Relaxed point defects in YSc3O6 (Ia-3)

Each is one defect in a periodic cell, named by the atoms that it adds and removes. Nearby atoms may have rearranged, and its site needn't be the most stable one. Unless it was free, the lattice is the bulk crystal's, which may come from another functional.

O in place of one Y atom (O49Sc24Y7, charge -3), loosely relaxed in r2SCAN:
80
Lattice="0 0 -10.0317 0 10.0317 0 10.0317 0 0" pbc="T T T"
Sc 2.373 7.943 -10.007
O 1.543 9.804 -9.16
O 3.641 1.44 -9.036
O 6.465 3.679 -9.039
O 1.426 6.325 -9.046
O 8.457 8.606 -8.932
O 8.908 1.582 -8.664
O 1.023 3.546 -8.731
O 6.021 6.503 -8.722
O 4.021 8.592 -8.707
O 6.324 0.994 -8.573
O 8.652 5.935 -8.588
O 3.696 4.056 -8.531
O 1.381 8.747 -8.128
Sc 5.035 2.527 -7.883
Sc 9.831 7.461 -7.843
Sc 7.879 0.021 -7.636
Sc 2.839 0.101 -7.569
Sc 2.162 5.033 -7.556
Sc 7.169 4.975 -7.546
Sc 10.001 2.48 -7.279
Sc 5.005 7.567 -7.232
O 1.323 1.053 -6.503
O 8.686 3.993 -6.503
O 3.663 6.06 -6.516
O 6.333 9.028 -6.513
O 3.994 1.517 -6.353
O 0.963 6.477 -6.362
O 6.029 3.536 -6.34
O 8.968 8.507 -6.315
O 6.472 6.334 -6.058
O 8.54 1.319 -6.025
O 1.488 3.712 -6.049
O 3.544 8.719 -6.039
Sc 2.469 7.229 -5.069
Y 10.022 10.014 -5.063
Y 5.003 0.008 -5.027
Sc 2.473 2.194 -5.02
Sc 7.527 2.806 -5.012
Y 4.981 5.019 -5.036
Y 10.019 4.987 -5.012
Sc 7.489 7.837 -5.019
O 1.449 8.703 -4.069
O 6.473 1.333 -4.006
O 3.497 3.71 -4.003
O 8.498 6.308 -4.026
O 0.965 1.48 -3.747
O 8.989 3.521 -3.688
O 3.967 6.516 -3.717
O 5.999 8.537 -3.714
O 3.65 1.025 -3.564
O 1.307 6.041 -3.573
O 8.679 9.003 -3.571
O 6.303 3.993 -3.549
Sc 4.968 2.499 -2.829
Sc 10.021 7.545 -2.823
Sc 7.234 0.025 -2.498
Sc 7.812 5.002 -2.518
Sc 2.794 5.064 -2.503
Sc 2.113 10 -2.449
Sc 0.009 2.412 -2.16
Sc 4.973 7.543 -2.201
O 8.636 1.095 -1.592
O 1.308 4.047 -1.512
O 6.297 6.037 -1.526
O 3.693 9.045 -1.516
O 5.982 1.484 -1.356
O 8.966 6.485 -1.356
O 1.087 8.408 -1.44
O 3.98 3.578 -1.349
O 1.605 1.42 -1.167
O 8.521 3.706 -1.025
O 3.507 6.389 -1.019
O 6.477 8.71 -1.045
Y 4.994 0.015 -0.031
Sc 7.597 2.132 -0.046
Sc 2.478 2.8 -0.046
Y 4.986 5.045 -0.011
Y 10.019 5.011 -0.046
Sc 7.518 7.244 -0.022

O in place of one Y atom (O49Sc24Y7, charge -5), relaxed in r2SCAN:
80
Lattice="0 0 -10.0317 0 10.0317 0 10.0317 0 0" pbc="T T T"
Sc 7.57 7.193 -10.009
Sc 2.415 7.847 -10.013
Y 5.063 9.993 -10.028
Sc 7.753 2.152 -9.884
Y 9.924 4.848 -9.923
O 6.268 3.555 -9.155
O 3.567 1.28 -9.017
O 1.463 6.257 -9.043
O 8.446 8.583 -8.959
O 9.112 1.152 -8.662
O 1.192 3.448 -8.698
O 8.66 3.55 -8.668
O 6.059 6.405 -8.717
O 4.074 8.49 -8.721
O 6.374 0.966 -8.536
O 3.713 4 -8.52
O 8.711 6.096 -8.527
O 1.43 8.866 -8.465
Sc 5.01 2.467 -7.891
Sc 10.018 7.572 -7.906
Sc 7.344 4.764 -7.694
Sc 2.787 9.984 -7.551
Sc 7.922 9.953 -7.616
Sc 2.191 4.974 -7.546
Sc 9.851 2.501 -7.402
Sc 5.079 7.467 -7.221
O 1.359 0.975 -6.483
O 3.701 6.012 -6.52
O 6.349 8.962 -6.493
O 6.051 3.461 -6.39
O 4.011 1.458 -6.335
O 8.649 4.047 -6.266
O 1.027 6.474 -6.345
O 9.031 8.51 -6.325
O 8.538 1.325 -6.026
O 1.518 3.692 -6.028
O 6.493 6.308 -6.017
O 3.559 8.67 -6.043
Sc 2.483 2.146 -5.053
Y 5.03 4.96 -5.073
Sc 7.565 2.807 -4.985
Y 0.041 4.978 -4.98
Sc 2.5 7.195 -5.045
Sc 7.525 7.785 -5.033
Y 5.034 10.005 -5.03
Y 10.025 10.029 -5.042
O 1.469 8.68 -4.055
O 6.494 1.288 -3.994
O 3.522 3.664 -4.008
O 8.565 6.313 -3.991
O 1.009 1.451 -3.725
O 9.06 3.48 -3.686
O 4.005 6.458 -3.726
O 6.027 8.491 -3.718
O 3.681 0.974 -3.555
O 6.333 3.954 -3.561
O 1.344 6.038 -3.52
O 8.709 8.983 -3.543
Sc 5.009 2.443 -2.816
Sc 0.005 7.524 -2.766
Sc 2.8 4.991 -2.494
Sc 7.845 4.976 -2.517
Sc 7.263 0.02 -2.45
Sc 2.146 9.976 -2.435
Sc 0.012 2.393 -2.152
Sc 5.012 7.503 -2.213
O 8.671 1.059 -1.55
O 1.313 3.999 -1.459
O 6.305 5.992 -1.537
O 3.727 9.005 -1.492
O 5.98 1.413 -1.357
O 3.987 3.53 -1.359
O 1.111 8.431 -1.393
O 9.004 6.42 -1.313
O 8.525 3.654 -1.17
O 1.603 1.346 -1.128
O 3.51 6.337 -1.051
O 6.502 8.655 -1.046
Sc 2.504 2.741 -0.048
Y 4.974 5.011 -0.012

O in place of one Y atom (O49Sc24Y7, charge +2, atomic moments summing to 0.9 μB), loosely relaxed in r2SCAN:
80
Lattice="0 0 -10.0317 0 10.0317 0 10.0317 0 0" pbc="T T T"
Y 5.036 9.991 -10.031
Sc 2.568 2.903 -9.916
O 0.234 0.574 -9.662
O 3.555 1.337 -9.046
O 9.335 1.326 -8.959
O 6.505 3.698 -9.041
O 1.485 6.357 -9.005
O 8.502 8.632 -8.951
O 1.023 3.584 -8.662
O 6.027 6.521 -8.747
O 3.927 8.559 -8.7
O 6.481 1.045 -8.625
O 8.71 6.099 -8.574
O 3.695 3.994 -8.543
O 1.444 8.933 -8.447
Sc 5.09 2.521 -7.86
Sc 0.044 7.481 -7.828
Sc 2.889 0.071 -7.466
Sc 2.2 5.046 -7.501
Sc 7.216 5.031 -7.546
Sc 7.797 9.974 -7.487
Sc 5 7.511 -7.226
Sc 0.117 2.588 -7.136
O 1.357 1.035 -6.462
O 8.737 4.016 -6.546
O 3.691 6.037 -6.507
O 6.322 9.023 -6.526
O 6.057 3.548 -6.376
O 9.001 8.538 -6.381
O 4.031 1.498 -6.34
O 1.03 6.482 -6.343
O 8.588 1.351 -6.193
O 6.478 6.339 -6.068
O 1.483 3.681 -5.998
O 3.543 8.703 -6.035
Sc 7.502 2.807 -5.055
Y 10.011 0.007 -5.029
Y 5.014 5.007 -5.023
Y 10.011 5.042 -5.005
Sc 2.521 7.197 -5.022
Sc 7.51 7.806 -5.022
Y 5.014 10.01 -4.987
Sc 2.529 2.165 -4.947
O 1.475 8.696 -4.062
O 6.521 1.309 -4.037
O 3.522 3.678 -3.988
O 8.511 6.325 -4.015
O 8.983 3.516 -3.744
O 3.973 6.476 -3.703
O 6.029 8.503 -3.717
O 6.328 3.967 -3.561
O 8.702 8.996 -3.587
O 3.672 0.998 -3.525
O 1.027 1.4 -3.545
O 1.301 6.02 -3.507
Sc 4.987 2.5 -2.833
Sc 10.014 7.537 -2.796
Sc 2.145 9.866 -2.557
Sc 2.79 4.986 -2.508
Sc 7.794 5.027 -2.55
Sc 7.238 10.016 -2.531
Sc 9.88 2.522 -2.235
Sc 4.998 7.508 -2.236
O 8.575 1.146 -1.602
O 6.315 6.036 -1.522
O 3.713 9.013 -1.498
O 1.331 3.855 -1.444
O 8.992 6.475 -1.354
O 1.091 8.508 -1.408
O 5.96 1.466 -1.348
O 3.981 3.516 -1.306
O 8.514 3.74 -1.042
O 3.503 6.321 -1.041
O 6.52 8.703 -1.031
O 0.975 1.299 -0.482
Sc 7.467 2.177 -0.178
Sc 7.496 7.182 -0.095
Sc 2.472 7.842 -0.104
Y 0.007 5.024 -0.04
Y 5.015 5.028 -0.022

O in place of one Y atom (O49Sc24Y7, charge -2, atomic moments summing to 0.9 μB), loosely relaxed in r2SCAN:
80
Lattice="0 0 -10.0317 0 10.0317 0 10.0317 0 0" pbc="T T T"
O 3.614 1.41 -9.021
O 6.475 3.671 -9.034
O 1.39 6.453 -9.023
O 1.279 9.765 -9.02
O 8.465 8.583 -8.93
O 8.947 1.56 -8.67
O 1.031 3.596 -8.732
O 5.99 6.521 -8.746
O 3.877 8.606 -8.724
O 6.332 0.989 -8.58
O 8.632 5.908 -8.612
O 3.702 4.057 -8.544
O 1.211 8.924 -7.951
Sc 5.044 2.527 -7.89
Sc 9.776 7.398 -7.826
Sc 7.887 0.008 -7.635
Sc 2.881 0.142 -7.515
Sc 7.166 4.967 -7.54
Sc 2.166 5.053 -7.55
Sc 10.001 2.505 -7.281
Sc 4.986 7.565 -7.25
O 1.338 1.082 -6.501
O 8.69 4.006 -6.496
O 3.664 6.072 -6.517
O 6.32 9.022 -6.534
O 4.008 1.513 -6.352
O 0.962 6.479 -6.355
O 6.029 3.53 -6.348
O 8.968 8.513 -6.316
O 1.508 3.726 -6.052
O 6.465 6.338 -6.078
O 8.547 1.326 -6.036
O 3.538 8.74 -6.046
Sc 2.47 7.235 -5.057
Y 10.023 10.023 -5.058
Y 5.02 0.004 -5.022
Sc 2.483 2.2 -5.011
Sc 7.533 2.807 -5.012
Y 0.002 4.986 -5
Y 4.99 5.021 -5.041
Sc 7.496 7.825 -5.03
O 1.455 8.711 -4.059
O 6.486 1.327 -4.005
O 3.514 3.704 -4.014
O 8.509 6.309 -4.03
O 0.984 1.479 -3.734
O 9 3.515 -3.686
O 3.972 6.508 -3.723
O 6.017 8.531 -3.725
O 3.667 1.023 -3.564
O 6.314 3.992 -3.559
O 1.318 6.046 -3.559
O 8.684 9.003 -3.578
Sc 4.99 2.492 -2.832
Sc 10.019 7.555 -2.826
Sc 7.246 0.023 -2.496
Sc 2.806 5.024 -2.536
Sc 7.825 4.991 -2.528
Sc 2.127 10.025 -2.463
Sc 5.015 7.529 -2.237
Sc 0.012 2.407 -2.147
O 8.646 1.083 -1.579
O 1.321 4.037 -1.512
O 6.309 6.03 -1.539
O 3.709 9.01 -1.531
O 3.985 3.557 -1.355
O 8.976 6.493 -1.367
O 1.098 8.445 -1.424
O 5.984 1.475 -1.346
O 1.598 1.396 -1.127
O 6.474 8.705 -1.051
O 8.542 3.706 -1.021
O 3.515 6.342 -1.037
Y 0 5.03 -0.065
Sc 2.472 7.833 -0.134
Y 4.996 0.007 -0.03
Sc 7.614 2.123 -0.043
Sc 2.483 2.809 -0.045
Y 5.021 5.006 -0.034
Sc 7.515 7.241 -0.04

O in place of one Y atom (O49Sc24Y7, charge -4, atomic moments summing to 0.9 μB), loosely relaxed in r2SCAN:
80
Lattice="0 0 -10.0317 0 10.0317 0 10.0317 0 0" pbc="T T T"
Sc 7.65 2.159 -10.022
Sc 7.572 7.201 -10.014
Sc 2.405 7.844 -10.011
Y 5.055 9.981 -10.029
Y 9.917 4.81 -9.915
O 6.276 3.573 -9.16
O 3.573 1.28 -9.017
O 1.445 6.251 -9.041
O 8.478 8.628 -8.949
O 9.12 1.219 -8.756
O 1.203 3.453 -8.683
O 6.065 6.419 -8.722
O 4.06 8.493 -8.72
O 8.671 3.369 -8.627
O 6.384 0.97 -8.548
O 3.721 4.002 -8.512
O 8.701 6.039 -8.528
O 1.412 8.866 -8.45
Sc 5.008 2.467 -7.891
Sc 10.021 7.553 -7.897
Sc 7.332 4.736 -7.672
Sc 7.883 9.95 -7.583
Sc 2.791 9.977 -7.556
Sc 2.196 4.987 -7.549
Sc 9.982 2.546 -7.268
Sc 5.079 7.464 -7.229
O 1.341 0.99 -6.503
O 3.703 6.015 -6.519
O 6.352 8.97 -6.499
O 6.067 3.458 -6.391
O 4.004 1.46 -6.337
O 8.679 4.044 -6.265
O 1.031 6.471 -6.342
O 9.026 8.506 -6.318
O 8.561 1.325 -6.07
O 1.473 3.67 -6.04
O 6.502 6.294 -6.035
O 3.559 8.673 -6.045
Y 5.031 4.966 -5.073
Sc 2.495 2.145 -5.038
Sc 7.571 2.802 -4.982
Y 0.041 5.001 -4.956
Sc 2.507 7.199 -5.04
Sc 7.525 7.775 -5.034
Y 0 10.01 -5.039
Y 5.028 10.004 -5.029
O 6.502 1.286 -4.001
O 3.509 3.672 -4.022
O 8.559 6.315 -3.983
O 1.475 8.683 -4.05
O 1.008 1.451 -3.731
O 9.055 3.485 -3.679
O 4.01 6.457 -3.724
O 6.029 8.493 -3.72
O 3.685 0.986 -3.555
O 6.334 3.955 -3.564
O 1.348 6.049 -3.508
O 8.71 8.98 -3.546
Sc 5.005 2.456 -2.822
Sc 0.007 7.527 -2.751
Sc 7.259 -0.001 -2.473
Sc 2.797 4.997 -2.489
Sc 7.835 4.993 -2.516
Sc 2.149 9.976 -2.435
Sc 0.02 2.389 -2.16
Sc 5.008 7.504 -2.214
O 8.656 1.066 -1.573
O 1.304 3.997 -1.453
O 6.312 6.01 -1.522
O 3.729 9.007 -1.496
O 5.985 1.429 -1.351
O 3.988 3.534 -1.361
O 1.109 8.444 -1.386
O 9.01 6.416 -1.297
O 8.497 3.663 -1.159
O 1.602 1.351 -1.13
O 3.501 6.343 -1.051
O 6.513 8.661 -1.041
Sc 2.51 2.74 -0.049
Y 4.965 5.031 -0.006

O in place of one Sc atom (O49Sc23Y8, charge +1, atomic moments summing to 1.7 μB), loosely relaxed in r2SCAN:
80
Lattice="0 0 -10.0317 0 10.0317 0 10.0317 0 0" pbc="T T T"
Y 5.005 9.988 -9.924
O 3.665 1.455 -9.126
O 6.488 3.7 -9.027
O 1.425 6.457 -8.978
O 8.651 8.689 -8.99
O 9.017 1.492 -8.75
O 4.053 8.303 -8.791
O 1.013 3.573 -8.733
O 6.075 6.5 -8.705
O 3.673 4.063 -8.58
O 6.378 1.026 -8.525
O 8.706 6.01 -8.531
O 1.365 9.232 -8.343
Sc 4.997 2.525 -7.879
Sc 9.945 7.426 -7.763
Sc 7.87 -0.001 -7.525
Sc 2.19 5.015 -7.526
Sc 7.186 5.015 -7.523
O 2.149 10.023 -7.519
Sc 9.945 2.603 -7.289
Sc 4.998 7.504 -7.162
O 1.368 0.796 -6.712
O 8.711 4.02 -6.52
O 3.67 5.971 -6.468
O 6.378 9.006 -6.528
O 4.052 1.725 -6.257
O 6.078 3.538 -6.347
O 1.011 6.453 -6.319
O 9.018 8.54 -6.303
O 8.652 1.343 -6.062
O 1.424 3.569 -6.073
O 6.486 6.333 -6.022
O 3.668 8.572 -5.918
Y 5.006 0.049 -5.13
Sc 2.57 2.254 -4.95
Sc 7.524 2.803 -5.016
Y 0.014 4.983 -4.989
Y 5.023 4.984 -5.014
Sc 2.522 7.181 -4.993
Sc 7.501 7.821 -5.006
Y 9.983 9.993 -4.929
O 6.523 1.315 -4.014
O 3.517 3.704 -3.977
O 8.558 6.327 -3.995
O 1.48 8.703 -3.974
O 1.034 1.485 -3.746
O 9.001 3.516 -3.701
O 4.01 6.472 -3.676
O 6.029 8.589 -3.709
O 3.713 1.019 -3.539
O 6.343 3.971 -3.522
O 1.321 6.03 -3.512
O 8.706 8.993 -3.501
Sc 5.039 2.481 -2.793
Sc 0.006 7.502 -2.799
Sc 2.241 -0.001 -2.51
Sc 7.173 0 -2.51
Sc 2.829 5.014 -2.507
Sc 7.823 5.015 -2.511
Sc 0.006 2.527 -2.22
Sc 5.038 7.549 -2.228
O 8.706 1.036 -1.519
O 1.319 3.999 -1.505
O 6.344 6.062 -1.498
O 3.711 9.01 -1.476
O 6.028 1.445 -1.31
O 4.01 3.554 -1.341
O 8.999 6.511 -1.32
O 1.031 8.544 -1.272
O 1.481 1.327 -1.046
O 8.557 3.702 -1.026
O 3.519 6.326 -1.038
O 6.523 8.718 -1.005
Y 9.985 0.039 -0.09
Sc 2.565 7.775 -0.072
Sc 7.499 2.211 -0.013
Sc 2.524 2.846 -0.024
Y 0.011 5.047 -0.029
Y 5.024 5.044 -0.005
Sc 7.526 7.231 -0.006

O in place of one Sc atom (O49Sc23Y8, charge -1), loosely relaxed in r2SCAN:
80
Lattice="0 0 -10.0317 0 10.0317 0 10.0317 0 0" pbc="T T T"
Y 5.028 5.048 -10.026
Y 4.979 9.982 -9.922
O 3.714 1.507 -9.197
O 6.489 3.691 -9.039
O 1.446 6.432 -8.997
O 8.583 8.701 -9.023
O 4.06 8.299 -8.822
O 9.002 1.513 -8.745
O 1.005 3.578 -8.739
O 6.109 6.461 -8.697
O 3.664 4.077 -8.576
O 8.735 6.015 -8.555
O 6.369 1.019 -8.533
O 1.188 9.222 -8.298
Sc 4.96 2.501 -7.871
Sc 9.971 7.461 -7.791
Sc 7.85 0.001 -7.538
Sc 2.173 5.019 -7.532
Sc 7.197 5.02 -7.533
Sc 9.968 2.579 -7.289
Sc 4.969 7.528 -7.184
O 1.786 9.676 -7.053
O 1.346 1.02 -6.688
O 8.739 4.023 -6.519
O 3.666 5.949 -6.486
O 6.374 9.02 -6.543
O 6.123 3.578 -6.371
O 1.01 6.474 -6.328
O 8.993 8.524 -6.334
O 4.106 1.749 -6.207
O 8.603 1.322 -6.059
O 1.446 3.615 -6.065
O 6.497 6.346 -6.021
O 3.778 8.486 -5.803
Y 5.002 0.053 -5.132
Y 0.057 9.974 -5.056
Sc 2.588 2.238 -5.006
Sc 7.533 2.804 -5.037
Y 0.021 4.998 -4.992
Y 5.03 4.977 -5.04
Sc 2.566 7.185 -4.997
Sc 7.501 7.841 -5.018
O 6.525 1.327 -4.004
O 3.52 3.701 -3.987
O 8.559 6.343 -3.999
O 1.5 8.696 -3.962
O 1.025 1.467 -3.749
O 9.006 3.524 -3.705
O 4.03 6.438 -3.664
O 6.057 8.591 -3.7
O 8.742 9.033 -3.553
O 3.708 1.021 -3.525
O 6.345 3.977 -3.531
O 1.32 6.037 -3.503
Sc 5.039 2.482 -2.799
Sc 0.011 7.538 -2.813
Sc 2.226 0.007 -2.513
Sc 7.199 0.001 -2.523
Sc 2.839 5.01 -2.515
Sc 7.827 5.018 -2.52
Sc 0.014 2.504 -2.231
Sc 5.043 7.551 -2.233
O 8.716 1.029 -1.497
O 1.317 3.994 -1.53
O 6.343 6.052 -1.505
O 3.707 9.008 -1.504
O 4.02 3.577 -1.354
O 6.038 1.444 -1.324
O 9.003 6.517 -1.338
O 1.022 8.553 -1.26
O 1.478 1.333 -1.052
O 8.551 3.705 -1.036
O 3.52 6.329 -1.04
O 6.517 8.711 -1.024
Y 10.015 0.05 -0.041
Sc 7.487 2.205 -0.019
Sc 2.552 2.832 -0.016
Y 0.021 5.044 -0.049
Sc 7.521 7.221 -0.005
Sc 2.593 7.79 -0.037

O in place of one Sc atom (O49Sc23Y8, charge -3), loosely relaxed in r2SCAN:
80
Lattice="0 0 -10.0317 0 10.0317 0 10.0317 0 0" pbc="T T T"
Y 5.009 5.07 -10.011
Sc 7.536 7.218 -10.019
Y 4.98 9.988 -9.944
O 3.722 1.511 -9.206
O 6.49 3.703 -9.041
O 1.477 6.376 -9.024
O 8.555 8.719 -9.028
O 4.105 8.285 -8.848
O 9 1.514 -8.735
O 1.025 3.567 -8.728
O 6.119 6.46 -8.684
O 3.677 4.073 -8.562
O 8.734 5.999 -8.572
O 1.326 9.1 -8.601
O 6.36 1.025 -8.549
Sc 4.96 2.504 -7.876
Sc 0.042 7.532 -7.794
Sc 7.825 0.001 -7.535
Sc 2.165 5.034 -7.521
Sc 7.226 5.027 -7.525
Sc 0.01 2.543 -7.228
Sc 4.971 7.547 -7.174
O 1.537 8.78 -7.18
O 6.336 9.045 -6.552
O 8.729 4.009 -6.469
O 3.672 5.975 -6.508
O 1.27 1.288 -6.439
O 6.126 3.578 -6.377
O 8.908 8.493 -6.36
O 0.961 6.41 -6.312
O 4.118 1.769 -6.215
O 8.537 1.286 -6.055
O 1.524 3.793 -6.007
O 6.486 6.346 -6.014
O 3.833 8.466 -5.736
Y 0.176 9.934 -5.254
Y 4.988 0.081 -5.125
Sc 2.491 2.215 -5.089
Y 5.004 4.958 -5.05
Sc 7.541 2.795 -5.047
Y 0 5.004 -4.974
Sc 2.543 7.181 -5.046
Sc 7.494 7.858 -5.014
O 6.505 1.34 -3.992
O 3.522 3.695 -3.965
O 8.527 6.35 -3.981
O 1.509 8.678 -3.998
O 0.998 1.412 -3.694
O 8.993 3.509 -3.685
O 4.022 6.435 -3.676
O 6.048 8.608 -3.692
O 8.746 9.045 -3.591
O 3.693 1.018 -3.524
O 6.333 3.988 -3.532
O 1.312 6.049 -3.495
Sc 5.004 2.491 -2.81
Sc 10.028 7.568 -2.836
Sc 2.191 0.013 -2.539
Sc 7.215 0.002 -2.544
Sc 2.834 5.013 -2.523
Sc 7.814 5.015 -2.511
Sc 0.017 2.474 -2.234
Sc 5.022 7.554 -2.237
O 8.707 1.029 -1.489
O 1.312 3.986 -1.533
O 6.335 6.054 -1.496
O 3.696 9.015 -1.505
O 6.034 1.453 -1.327
O 4.019 3.586 -1.337
O 9.009 6.52 -1.334
O 1.007 8.579 -1.32
O 1.482 1.336 -1.034
O 8.534 3.708 -1.03
O 3.516 6.343 -1.046
O 6.52 8.71 -1.034
Y 10.022 0.049 -0.017
Sc 7.49 2.204 -0.009
Sc 2.546 2.836 -0.003
Y 0.016 5.028 -0.033
Sc 2.558 7.829 -0.009

O in place of one Sc atom (O49Sc23Y8, charge -5), relaxed in r2SCAN:
80
Lattice="0 0 -10.0317 0 10.0317 0 10.0317 0 0" pbc="T T T"
Y 0.068 0.039 -9.956
Y 5.012 0.058 -10.029
Sc 7.493 2.236 -10.016
Sc 2.537 2.851 -10.007
Y 4.854 5.199 -9.868
Sc 2.636 7.819 -9.713
O 3.72 1.523 -9.242
O 1.216 6.374 -9.111
O 6.452 3.753 -9.022
O 8.502 8.76 -9.026
O 9.014 1.561 -8.707
O 1.009 3.582 -8.717
O 6.171 6.56 -8.678
O 4.189 8.748 -8.693
O 6.386 1.067 -8.562
O 8.674 6.022 -8.565
O 3.578 6.428 -8.557
O 1.244 8.928 -8.589
O 3.643 3.913 -8.477
Sc 4.946 2.488 -7.855
Sc 10.007 7.553 -7.884
Sc 2.251 5.193 -7.618
Sc 7.814 0.03 -7.514
Sc 7.185 5.057 -7.524
Sc 4.782 7.483 -7.282
Sc 0.049 2.569 -7.191
O 8.712 4.047 -6.491
O 6.365 9.096 -6.482
O 1.261 1.197 -6.417
O 0.987 6.58 -6.353
O 6.106 3.595 -6.34
O 8.974 8.573 -6.348
O 4.096 1.762 -6.19
O 3.564 5.865 -6.198
O 8.523 1.347 -6.027
O 1.462 3.788 -6.006
O 6.447 6.369 -6.021
O 3.673 8.507 -5.84
Y 0.07 -0.001 -5.104
Y 4.92 0.042 -5.125
Sc 2.472 2.246 -5.089
Sc 7.444 7.901 -5.055
Sc 7.52 2.833 -5.028
Y 5.028 4.992 -4.971
Y 10.019 5.086 -5.037
Sc 2.531 7.181 -4.968
O 6.471 1.354 -4.014
O 8.481 6.374 -4.003
O 1.463 8.722 -3.985
O 3.516 3.704 -3.93
O 0.984 1.47 -3.66
O 9.01 3.569 -3.705
O 6.005 8.615 -3.701
O 4.032 6.478 -3.637
O 8.692 9.065 -3.575
O 3.671 1.026 -3.497
O 6.339 3.981 -3.485
O 1.279 6.065 -3.495
Sc 4.963 2.526 -2.796
Sc 10.012 7.595 -2.807
Sc 7.203 0.042 -2.543
Sc 2.809 5.049 -2.481
Sc 7.788 5.06 -2.498
Sc 2.164 10.028 -2.474
Sc 10.018 2.498 -2.209
Sc 4.974 7.569 -2.191
O 8.708 1.033 -1.47
O 1.276 4.006 -1.515
O 3.68 9.046 -1.47
O 6.071 1.546 -1.357
O 6.291 6.068 -1.448
O 0.93 8.639 -1.371
O 3.989 3.644 -1.298
O 8.97 6.505 -1.348
O 8.483 3.702 -1.06
O 3.474 6.415 -1.122
O 6.527 8.746 -1.07
O 1.473 1.366 -1.014
Y 9.961 4.989 -0.012
Sc 7.507 7.248 -0.003

O in place of one Sc atom (O49Sc23Y8, charge +2, atomic moments summing to 2.6 μB), loosely relaxed in r2SCAN:
80
Lattice="0 0 -10.0317 0 10.0317 0 10.0317 0 0" pbc="T T T"
Y 5.014 10.017 -9.96
O 3.67 1.455 -9.119
O 6.493 3.726 -9.024
O 1.406 6.462 -8.99
O 8.661 8.694 -8.995
O 4.113 8.209 -8.797
O 9.019 1.497 -8.744
O 1.007 3.58 -8.721
O 6.02 6.584 -8.728
O 3.672 4.076 -8.596
O 6.387 1.029 -8.55
O 8.662 6.017 -8.536
O 1.418 9.228 -8.341
Sc 5.014 2.546 -7.966
Sc 9.936 7.426 -7.767
Sc 2.186 5.015 -7.526
Sc 7.192 5.017 -7.527
O 2.194 10.025 -7.521
Sc 7.867 10.03 -7.526
Sc 9.934 2.605 -7.283
Sc 5.013 7.484 -7.084
O 1.427 0.804 -6.708
O 8.66 4.014 -6.513
O 3.671 5.958 -6.454
O 6.386 9.001 -6.506
O 4.12 1.826 -6.251
O 6.018 3.444 -6.322
O 1.006 6.448 -6.329
O 9.019 8.533 -6.307
O 8.661 1.335 -6.058
O 1.406 3.567 -6.061
O 6.493 6.302 -6.025
O 3.671 8.574 -5.927
Y 5.016 0.013 -5.091
Sc 7.534 2.775 -4.982
Y 5.012 4.977 -4.991
Y 10.03 4.993 -4.989
Sc 2.527 7.188 -4.998
Sc 7.514 7.819 -4.995
Sc 2.536 2.277 -4.904
Y 10 9.98 -4.939
O 6.52 1.305 -3.999
O 3.508 3.701 -3.965
O 8.55 6.327 -3.99
O 1.489 8.701 -3.968
O 1.028 1.49 -3.743
O 9.003 3.513 -3.696
O 4.009 6.464 -3.675
O 6.031 8.581 -3.713
O 3.706 1.025 -3.551
O 6.339 3.958 -3.519
O 1.312 6.028 -3.521
O 8.709 8.995 -3.514
Sc 5.036 2.481 -2.779
Sc 0.003 7.503 -2.807
Sc 2.238 0 -2.51
Sc 7.187 0 -2.51
Sc 2.808 5.014 -2.509
Sc 7.814 5.015 -2.51
Sc 0.004 2.527 -2.21
Sc 5.035 7.549 -2.239
O 8.709 1.034 -1.505
O 1.311 4.002 -1.498
O 6.339 6.073 -1.504
O 3.704 9.005 -1.468
O 6.031 1.452 -1.306
O 4.009 3.563 -1.342
O 9.002 6.515 -1.323
O 1.027 8.54 -1.275
O 1.491 1.329 -1.051
O 3.508 6.329 -1.052
O 8.55 3.703 -1.03
O 6.52 8.727 -1.019
Y 10.002 0.053 -0.079
Sc 2.535 7.752 -0.115
Sc 7.515 2.211 -0.024
Sc 2.527 2.842 -0.018
Y 10.029 5.035 -0.029
Y 5.014 5.053 -0.029
Sc 7.532 7.256 -0.038
